Relaxed structures from a DFT study of Co(CO) adsorbed on Co/Si-terminated CoSi(100) precovered with 12.8 Si per nm²

They can include metastable forms and reference structures, such as a clean host or a free molecule. Learned potentials proposed many of the starting structures, and made any amorphous part.

A slab (CCo49OSi63), relaxed in rev-vdW-DF2 with the first 48 atoms held:
114
Lattice="12.4992 0 0 -3.1248 9.3744 0 0 0 25" pbc="T T F"
Co 0 2.219 6
Co 6.25 2.219 6
Co 3.125 5.344 6
Co 9.374 5.344 6
Co 0 8.469 6
Co 6.25 8.469 6
Si 0.983 0 6.055
Si 7.232 0 6.055
Si 4.107 3.125 6.055
Si 10.357 3.125 6.055
Si 0.983 6.25 6.055
Si 7.232 6.25 6.055
Si 4.687 0.58 6.874
Si 10.937 0.58 6.874
Co 2.468 1.562 6.929
Co 8.718 1.562 6.929
Si 1.562 3.704 6.874
Si 7.812 3.704 6.874
Co -0.657 4.687 6.929
Co 5.593 4.687 6.929
Si -1.562 6.829 6.874
Si 4.687 6.829 6.874
Co 2.468 7.812 6.929
Co 8.718 7.812 6.929
Co 4.687 2.468 8.21
Co 10.937 2.468 8.21
Co 1.562 5.593 8.21
Co 7.812 5.593 8.21
Co -1.562 8.718 8.21
Co 4.687 8.718 8.21
Si 0.58 1.562 8.264
Si 6.829 1.562 8.264
Si 3.704 4.687 8.264
Si 9.954 4.687 8.264
Si 0.58 7.812 8.264
Si 6.829 7.812 8.264
Co 5.344 0 9.139
Co 11.594 0 9.139
Si 3.125 0.983 9.084
Si 9.374 0.983 9.084
Co 2.219 3.125 9.139
Co 8.469 3.125 9.139
Si 0 4.107 9.084
Si 6.25 4.107 9.084
Co -0.906 6.25 9.139
Co 5.344 6.25 9.139
Si 3.125 7.232 9.084
Si 9.374 7.232 9.084
Co 0.032 2.206 10.416
Co 6.233 2.216 10.438
Si 10.365 3.129 10.45
Co 3.149 5.334 10.412
Co 9.376 5.358 10.414
Co -0.008 8.492 10.436
Co 6.275 8.46 10.415
Si 0.985 0 10.521
Si 7.235 0.003 10.463
Si 4.108 3.111 10.534
Si 7.231 6.248 10.497
Si 0.988 6.266 10.451
Si 4.685 0.593 11.335
Si 10.96 0.569 11.278
Co 8.709 1.563 11.303
Si 1.586 3.692 11.277
Si 7.804 3.682 11.289
Co -0.66 4.697 11.285
Si -1.572 6.821 11.31
Si 4.707 6.811 11.289
Co 2.459 7.83 11.299
Co 2.483 1.557 11.438
Co 5.577 4.668 11.423
Co 8.708 7.808 11.412
Co 10.967 2.462 12.534
Co 1.581 5.591 12.528
Co 7.849 5.506 12.615
Co 4.722 8.712 12.558
Co -1.572 8.63 12.693
Si 0.576 1.541 12.803
Si 6.869 1.536 12.808
Co 4.708 2.431 12.795
Si 3.687 4.672 12.79
Si 9.999 4.662 12.753
Si 0.602 7.788 12.777
Si 6.83 7.796 12.786
Si 9.434 0.921 13.389
Si 0.045 4.047 13.371
Si 3.145 7.17 13.387
Co 8.549 3.04 13.526
Co -0.858 6.157 13.538
Co 2.276 9.282 13.537
Co 2.174 3.11 13.577
Si 6.336 4.049 13.609
Co 5.294 6.274 13.601
Si 9.384 7.122 13.629
Co 8.443 9.35 13.598
Si 3.174 0.898 13.665
Si 7.975 5.662 15.002
Si -1.342 8.949 15.059
Si 4.907 2.877 15.249
Si 6.104 0.856 15.524
Si 8.417 1.739 15.541
Si 0.767 3.058 15.541
Si -0.914 4.84 15.534
Si 6.133 7.218 15.536
Si 10.222 0.025 15.593
Si 9.373 3.897 15.567
Si 3.874 6.192 15.555
Si -0.077 7.045 15.567
Si 2.18 7.991 15.564
Si -0.081 0.822 15.656
Si 2.91 3.965 15.657
Co 5.889 4.977 15.736
C 6.274 4.377 17.334
O 6.522 3.983 18.394

A slab (CCo49OSi63), relaxed in rev-vdW-DF2 with the first 48 atoms held:
114
Lattice="12.4992 0 0 -3.1248 9.3744 0 0 0 25" pbc="T T F"
Co 0 2.219 6
Co 6.25 2.219 6
Co 3.125 5.344 6
Co 9.374 5.344 6
Co 0 8.469 6
Co 6.25 8.469 6
Si 0.983 0 6.055
Si 7.232 0 6.055
Si 4.107 3.125 6.055
Si 10.357 3.125 6.055
Si 0.983 6.25 6.055
Si 7.232 6.25 6.055
Si 4.687 0.58 6.874
Si 10.937 0.58 6.874
Co 2.468 1.562 6.929
Co 8.718 1.562 6.929
Si 1.562 3.704 6.874
Si 7.812 3.704 6.874
Co -0.657 4.687 6.929
Co 5.593 4.687 6.929
Si -1.562 6.829 6.874
Si 4.687 6.829 6.874
Co 2.468 7.812 6.929
Co 8.718 7.812 6.929
Co 4.687 2.468 8.21
Co 10.937 2.468 8.21
Co 1.562 5.593 8.21
Co 7.812 5.593 8.21
Co -1.562 8.718 8.21
Co 4.687 8.718 8.21
Si 0.58 1.562 8.264
Si 6.829 1.562 8.264
Si 3.704 4.687 8.264
Si 9.954 4.687 8.264
Si 0.58 7.812 8.264
Si 6.829 7.812 8.264
Co 5.344 0 9.139
Co 11.594 0 9.139
Si 3.125 0.983 9.084
Si 9.374 0.983 9.084
Co 2.219 3.125 9.139
Co 8.469 3.125 9.139
Si 0 4.107 9.084
Si 6.25 4.107 9.084
Co -0.906 6.25 9.139
Co 5.344 6.25 9.139
Si 3.125 7.232 9.084
Si 9.374 7.232 9.084
Co 0.03 2.21 10.412
Co 6.247 2.225 10.418
Co 3.154 5.346 10.414
Co 9.365 5.362 10.437
Co -0.021 8.464 10.432
Co 6.278 8.454 10.419
Si 7.242 0.004 10.455
Si 4.109 3.132 10.489
Si 10.364 3.136 10.454
Si 7.235 6.248 10.524
Si 0.985 6.257 10.455
Si -2.146 9.358 10.534
Si 4.662 0.564 11.292
Si 10.96 0.568 11.274
Co 8.717 1.567 11.299
Si 1.591 3.689 11.277
Si 7.801 3.691 11.308
Co -0.664 4.698 11.298
Si -1.569 6.835 11.338
Si 4.721 6.824 11.282
Co 2.458 7.83 11.312
Co 2.441 1.541 11.415
Co 5.587 4.689 11.404
Co 8.737 7.804 11.438
Co 10.969 2.46 12.534
Co 1.594 5.588 12.539
Co 4.693 2.396 12.606
Co 4.702 8.712 12.558
Si 6.853 1.54 12.741
Co 7.803 5.492 12.698
Si 0.58 1.546 12.84
Si 3.713 4.684 12.783
Si 9.975 4.653 12.771
Si 0.595 7.758 12.755
Si 6.822 7.788 12.807
Co -1.54 8.676 12.816
Si 9.43 0.91 13.39
Si 0.065 4.022 13.368
Si 3.183 7.143 13.379
Co 8.518 3.013 13.537
Co -0.853 6.122 13.541
Co 2.271 9.275 13.547
Si 3.186 0.938 13.606
Co 2.221 3.128 13.576
Si 6.272 3.97 13.637
Co 5.327 6.226 13.613
Co 8.427 9.353 13.561
Si 9.42 7.148 13.668
Si 4.719 2.678 15
Si 8.007 5.861 15.06
Si -1.073 8.893 15.285
Si 6.38 0.774 15.437
Si 0.042 0.709 15.546
Si 0.876 3.003 15.543
Si 9.25 3.939 15.547
Si -0.965 4.676 15.507
Si 2.131 7.84 15.508
Si 8.553 1.724 15.585
Si 3.981 6.249 15.591
Si -0.074 6.825 15.635
Si 7.16 9.332 15.576
Co 4.185 0.522 15.697
Si 2.992 4.048 15.666
Si 6.165 7.127 15.665
C 3.609 0.878 17.303
O 3.24 1.104 18.378
